Relaxed crystal structures

Ag2O (P-3m1), relaxed in r2SCAN:
{"group": "P-3m1", "cell": {"a": 3.163, "c": 4.93}, "sites": [["Ag", "2d", "1/3", "2/3", 0.2886], ["O", "1a", 0, 0, 0]]}

Pd2O (Pn-3m), relaxed in r2SCAN:
{"group": "Pn-3m", "origin": 1, "cell": {"a": 4.475}, "sites": [["Pd", "4b", 0.25, 0.25, 0.25], ["O", "2a", 0, 0, 0]]}

Ca2O (R-3m), relaxed in r2SCAN:
{"group": "R-3m", "cell": {"a": 3.534, "c": 17.767}, "sites": [["Ca", "6c", 0, 0, 0.2565], ["O", "3a", 0, 0, 0]]}

Ti2O (R-3m), relaxed in r2SCAN:
{"group": "R-3m", "cell": {"a": 2.891, "c": 15.046}, "sites": [["Ti", "6c", 0, 0, 0.243], ["O", "3a", 0, 0, 0]]}

Y2O (I41/amd), relaxed in r2SCAN:
{"group": "I4_1/amd", "origin": 1, "cell": {"a": 4.748, "c": 10.706}, "sites": [["Y", "8e", 0, 0, 0.2322], ["O", "4a", 0, 0, 0]]}
